Relaxed structures: Sc3Rh

Films of Sc3Rh with (010) faces were cut to different thicknesses. Each has the bulk's composition, and bare surfaces. The in-plane lattice was held at the bulk's, and all atoms relaxed.

The (010) surface of Sc3Rh (Pnma), 4.2 Å film, relaxed in r2SCAN:
8
Lattice="6.0657 0 0 0 6.6423 0 0 0 16.2698" pbc="T T F"
Sc 3.563 1.088 6.565
Sc 5.535 4.409 6.565
Sc 0.557 0.534 8.135
Rh 4.904 2.596 8.135
Sc 2.476 3.855 8.135
Rh 4.195 5.917 8.135
Sc 3.563 1.088 9.705
Sc 5.535 4.409 9.705

The (010) surface of Sc3Rh (Pnma), 4.2 Å film, relaxed in PBEsol:
8
Lattice="5.986 0 0 0 6.5627 0 0 0 16.2698" pbc="T T F"
Sc 3.497 1.076 6.565
Sc 5.482 4.357 6.565
Sc 0.56 0.528 8.135
Rh 4.832 2.562 8.135
Sc 2.433 3.809 8.135
Rh 4.147 5.844 8.135
Sc 3.497 1.076 9.705
Sc 5.482 4.357 9.705

The (010) surface of Sc3Rh (Pnma), 8.4 Å film, relaxed in r2SCAN:
16
Lattice="6.0657 0 0 0 6.6423 0 0 0 20.4703" pbc="T T F"
Sc 4.095 1.141 6.631
Sc 5.004 4.463 6.631
Sc 0.801 0.212 8.006
Sc 2.231 3.533 8.006
Rh 5.729 2.571 8.148
Rh 3.369 5.892 8.148
Sc 4.092 1.212 9.804
Sc 5.007 4.533 9.804
Sc 1.059 2.109 10.666
Sc 1.974 5.43 10.666
Rh 2.696 0.75 12.322
Rh 0.336 4.071 12.322
Sc 3.834 3.109 12.464
Sc 5.264 6.43 12.464
Sc 1.062 2.18 13.839
Sc 1.971 5.501 13.839

The (010) surface of Sc3Rh (Pnma), 8.4 Å film, relaxed in PBEsol:
16
Lattice="5.986 0 0 0 6.5627 0 0 0 20.4703" pbc="T T F"
Sc 4.028 1.144 6.652
Sc 4.951 4.426 6.652
Sc 0.778 0.19 8.035
Sc 2.215 3.471 8.035
Rh 5.644 2.543 8.167
Rh 3.335 5.824 8.167
Sc 4.026 1.212 9.814
Sc 4.953 4.493 9.814
Sc 1.033 2.07 10.656
Sc 1.96 5.351 10.656
Rh 2.651 0.738 12.303
Rh 0.342 4.02 12.303
Sc 3.771 3.091 12.436
Sc 5.208 6.373 12.436
Sc 1.035 2.137 13.819
Sc 1.958 5.418 13.819
